Relaxed point defects in CdGa4As4Se (R3m)

Each is one defect in a periodic cell, named by the atoms that it adds and removes. Nearby atoms may have rearranged, and its site needn't be the most stable one. Unless it was free, the lattice is the bulk crystal's, which may come from another functional.

Ga in place of one As atom (As63Cd16Ga65Se16, charge -2), relaxed in r2SCAN+rVV10:
160
Lattice="-16.1006 0 0 -8.0503 -13.9435 0 -8.0503 4.6478 16.7557" pbc="T T T"
Cd -8.054 -6.958 0.007
Cd -10.05 -3.493 0.006
Cd -6.05 -3.496 0.009
As -20.14 -6.97 2.538
As -12.07 -6.967 2.539
As -8.054 -0.013 2.538
As -22.14 -10.46 2.567
As -18.115 -10.457 2.558
As -14.096 -10.458 2.56
As -10.073 -10.462 2.566
As -16.104 -6.977 2.561
As -8.055 -6.971 2.576
As -18.113 -3.494 2.568
As -14.09 -3.491 2.568
As -10.06 -3.49 2.576
As -6.042 -3.491 2.579
As -16.105 -0.004 2.56
As -12.076 0.003 2.567
As -4.031 -0.002 2.567
Ga -24.157 -11.621 3.356
Ga -20.123 -11.615 3.367
Ga -16.106 -11.64 3.354
Ga -12.088 -11.621 3.368
Ga -22.14 -8.133 3.358
Ga -18.135 -8.125 3.355
Ga -14.075 -8.125 3.357
Ga -10.071 -8.135 3.356
Ga -20.128 -4.657 3.362
Ga -16.101 -4.658 3.369
Ga -12.074 -4.654 3.36
Ga -8.051 -4.651 3.376
Ga -18.118 -1.167 3.358
Ga -14.089 -1.164 3.356
Ga -10.061 -1.162 3.359
Ga -6.047 -1.164 3.361
As -24.153 -11.62 5.813
As -20.121 -11.617 5.82
As -16.104 -11.608 5.782
As -12.085 -11.615 5.822
As -22.129 -8.139 5.812
As -18.103 -8.142 5.783
As -14.099 -8.14 5.786
As -10.068 -8.139 5.809
As -20.113 -4.656 5.816
As -16.097 -4.657 5.822
As -12.076 -4.657 5.814
As -8.045 -4.65 5.825
As -18.114 -1.165 5.815
As -14.083 -1.164 5.813
As -10.06 -1.157 5.813
As -6.037 -1.154 5.816
Ga -24.148 -9.29 6.6
Ga -20.104 -9.284 6.622
Ga -12.095 -9.281 6.619
Ga -22.129 -5.814 6.607
Ga -18.108 -5.838 6.624
Ga -14.082 -5.834 6.621
Ga -10.059 -5.815 6.607
Ga -20.13 -2.33 6.606
Ga -16.097 -2.332 6.605
Ga -12.066 -2.331 6.602
Ga -8.047 -2.322 6.606
Ga -18.122 1.164 6.605
Ga -14.083 1.164 6.605
Ga -10.043 1.171 6.618
Ga -6.063 1.174 6.621
Ga -16.101 -9.297 6.691
As -24.149 -9.298 9.058
As -20.136 -9.32 9.075
Ga -16.109 -9.3 9.056
As -12.065 -9.315 9.072
As -22.125 -5.817 9.064
As -18.087 -5.807 9.076
As -14.091 -5.795 9.073
As -10.062 -5.811 9.064
As -20.124 -2.322 9.062
As -16.102 -2.331 9.062
As -12.075 -2.328 9.059
As -8.045 -2.313 9.063
As -18.117 1.164 9.062
As -14.089 1.158 9.062
As -10.086 1.163 9.072
As -6.022 1.174 9.075
Ga -26.164 -10.444 9.844
Ga -22.14 -10.448 9.844
Ga -18.043 -10.419 9.817
Ga -14.163 -10.405 9.817
Ga -16.083 -7.063 9.822
Ga -24.145 -6.972 9.845
Ga -20.098 -6.985 9.834
Ga -12.086 -6.984 9.833
Ga -22.137 -3.488 9.844
Ga -18.125 -3.502 9.838
Ga -14.076 -3.495 9.845
Ga -10.057 -3.485 9.844
Ga -20.143 -0.003 9.84
Ga -16.105 -0.003 9.842
Ga -12.065 -0.009 9.842
Ga -8.052 0.026 9.835
As -26.163 -10.46 12.311
As -22.133 -10.462 12.311
As -18.137 -10.474 12.304
As -14.062 -10.473 12.306
As -24.144 -6.974 12.307
As -20.112 -6.978 12.302
As -12.08 -6.98 12.302
As -16.096 -6.942 12.308
As -22.135 -3.486 12.306
As -18.106 -3.49 12.308
As -14.086 -3.489 12.312
As -10.062 -3.489 12.306
As -20.125 0.003 12.309
As -16.101 -0.001 12.305
As -12.075 0.001 12.311
As -8.05 0.008 12.304
Ga -26.167 -8.132 13.079
Ga -22.124 -8.134 13.079
Ga -18.085 -8.149 13.067
Ga -14.108 -8.148 13.072
Ga -20.119 -4.656 13.077
Ga -16.097 -4.656 13.112
Ga -12.076 -4.659 13.08
Ga -24.149 -4.648 13.083
Ga -22.143 -1.156 13.079
Ga -18.117 -1.166 13.077
Ga -14.085 -1.165 13.078
Ga -10.058 -1.158 13.079
Ga -20.132 2.328 13.108
Ga -16.099 2.327 13.079
Ga -12.066 2.327 13.11
Ga -8.049 2.349 13.068
Se -30.185 -8.135 15.507
Se -26.163 -8.135 15.502
Se -22.132 -8.133 15.503
Se -18.113 -8.134 15.504
Se -28.178 -4.652 15.504
Se -24.15 -4.647 15.505
Se -20.123 -4.648 15.501
Se -16.101 -4.627 15.54
Se -26.164 -1.162 15.502
Se -22.141 -1.159 15.503
Se -18.105 -1.155 15.498
Se -14.099 -1.158 15.498
Se -24.152 2.321 15.504
Se -20.108 2.314 15.537
Se -16.098 2.313 15.5
Se -12.092 2.311 15.538
Cd -28.18 -9.296 16.747
Cd -20.119 -9.296 16.746
Cd -16.102 -9.298 16.736
Cd -26.167 -5.813 16.743
Cd -22.135 -5.811 16.745
Cd -18.116 -5.818 16.745
Cd -14.09 -5.818 16.747
Cd -24.153 -2.321 16.745
Cd -20.119 -2.319 16.725
Cd -12.087 -2.322 16.724
Cd -22.144 1.164 16.746
Cd -10.059 1.161 16.748
Cd -16.098 4.638 16.724

As in place of one Se atom (As65Cd16Ga64Se15, charge -1), relaxed in r2SCAN+rVV10:
160
Lattice="-16.1006 0 0 -8.0503 -13.9435 0 -8.0503 4.6478 16.7557" pbc="T T T"
As -18.126 -10.465 2.539
As -14.086 -10.465 2.542
As -20.128 -6.973 2.543
As -16.103 -6.963 2.542
As -12.08 -6.974 2.543
As -8.057 -0.001 2.542
As -22.142 -10.461 2.563
As -10.068 -10.464 2.562
As -8.055 -6.972 2.552
As -18.115 -3.485 2.562
As -14.097 -3.487 2.562
As -10.069 -3.487 2.553
As -6.044 -3.485 2.552
As -16.106 -0.001 2.56
As -12.086 0.001 2.563
As -4.027 0.003 2.561
Ga -16.106 -11.613 3.337
Ga -22.139 -8.13 3.345
Ga -18.108 -8.14 3.335
Ga -14.099 -8.14 3.338
Ga -10.071 -8.133 3.344
Ga -20.132 -4.651 3.344
Ga -12.082 -4.654 3.346
Ga -8.056 -4.647 3.347
Ga -10.067 -1.159 3.345
Ga -6.046 -1.158 3.344
Ga -24.155 -11.619 3.354
Ga -20.12 -11.613 3.354
Ga -12.092 -11.613 3.355
Ga -16.107 -4.661 3.354
Ga -18.12 -1.163 3.353
Ga -14.093 -1.165 3.355
As -24.148 -11.624 5.81
As -20.126 -11.624 5.811
As -16.1 -11.619 5.801
As -12.07 -11.622 5.812
As -22.135 -8.135 5.804
As -18.111 -8.136 5.799
As -14.088 -8.136 5.801
As -10.062 -8.135 5.804
As -20.124 -4.65 5.804
As -12.074 -4.652 5.805
As -16.099 -4.646 5.812
As -8.048 -4.65 5.806
As -18.11 -1.162 5.81
As -14.089 -1.163 5.812
As -10.06 -1.163 5.805
As -6.037 -1.162 5.804
Ga -24.148 -9.297 6.593
Ga -20.121 -9.297 6.596
Ga -16.1 -9.296 6.595
Ga -12.076 -9.296 6.595
Ga -22.135 -5.811 6.6
Ga -18.111 -5.814 6.596
Ga -14.087 -5.814 6.596
Ga -10.06 -5.812 6.6
Ga -20.125 -2.325 6.594
Ga -16.099 -2.326 6.604
Ga -12.073 -2.326 6.595
Ga -8.047 -2.325 6.6
Ga -18.111 1.161 6.604
Ga -14.085 1.16 6.605
Ga -10.059 1.162 6.597
Ga -6.038 1.164 6.595
As -24.151 -9.296 9.047
As -20.127 -2.325 9.048
As -12.072 -2.327 9.049
As -20.126 -9.295 9.054
As -16.101 -9.297 9.054
As -12.074 -9.293 9.053
As -22.141 -5.81 9.055
As -18.117 -5.812 9.053
As -14.086 -5.811 9.053
As -10.059 -5.809 9.055
As -16.1 -2.323 9.058
As -8.048 -2.329 9.055
As -18.11 1.161 9.057
As -14.088 1.159 9.058
As -10.059 1.157 9.055
As -6.038 1.16 9.053
Ga -26.162 -10.457 9.847
Ga -22.141 -10.458 9.847
Ga -18.115 -10.46 9.847
Ga -14.087 -10.457 9.847
Ga -16.102 -6.97 9.847
Ga -18.116 -3.485 9.846
Ga -14.087 -3.484 9.847
Ga -20.125 -0.002 9.847
Ga -12.075 -0.004 9.848
Ga -24.151 -6.977 9.862
Ga -20.131 -6.971 9.854
Ga -12.072 -6.969 9.854
Ga -22.134 -3.486 9.863
Ga -10.063 -3.486 9.864
Ga -16.1 0 9.856
Ga -8.047 -0.006 9.855
As -26.162 -10.458 12.301
As -22.138 -10.458 12.301
As -18.113 -10.46 12.304
As -14.085 -10.458 12.304
As -24.151 -6.956 12.307
As -20.128 -6.971 12.309
As -16.101 -6.97 12.304
As -12.073 -6.971 12.309
As -22.15 -3.497 12.309
As -18.112 -3.485 12.3
As -14.085 -3.485 12.3
As -10.044 -3.497 12.309
As -20.123 -0.002 12.3
As -16.098 0 12.311
As -12.072 -0.003 12.302
As -8.045 -0.005 12.309
Ga -26.152 -8.132 13.086
Ga -22.152 -8.132 13.086
Ga -18.116 -8.133 13.081
Ga -14.087 -8.131 13.081
Ga -20.131 -4.639 13.087
Ga -16.1 -4.642 13.08
Ga -12.066 -4.638 13.086
Ga -22.13 -1.176 13.086
Ga -18.112 -1.162 13.084
Ga -14.086 -1.162 13.084
Ga -10.063 -1.175 13.087
Ga -20.122 2.322 13.08
Ga -16.101 2.326 13.084
Ga -12.079 2.321 13.08
Ga -8.049 2.32 13.082
Ga -24.147 -4.651 13.207
Se -30.197 -8.132 15.499
Se -26.2 -8.148 15.495
Se -22.118 -8.147 15.496
Se -18.111 -8.14 15.499
Se -28.205 -4.657 15.496
Se -20.1 -4.671 15.496
Se -16.101 -4.647 15.496
Se -18.117 -1.169 15.502
Se -14.079 -1.162 15.502
Se -26.154 -1.127 15.496
Se -22.134 -1.135 15.496
Se -24.147 2.331 15.499
Se -20.126 2.321 15.497
Se -16.105 2.332 15.502
Se -12.076 2.326 15.497
As -24.156 -4.648 15.555
Cd -24.162 -9.261 16.712
Cd -20.128 -9.297 16.74
Cd -16.103 -9.296 16.74
Cd -26.108 -5.776 16.697
Cd -22.208 -5.774 16.701
Cd -18.105 -5.819 16.741
Cd -14.093 -5.81 16.741
Cd -24.148 -2.398 16.7
Cd -20.152 -2.351 16.713
Cd -28.14 -2.333 16.713
Cd -16.097 -2.324 16.73
Cd -22.141 1.162 16.741
Cd -18.115 1.156 16.73
Cd -14.093 1.165 16.729
Cd -10.064 1.174 16.741
Cd -20.143 4.639 16.742
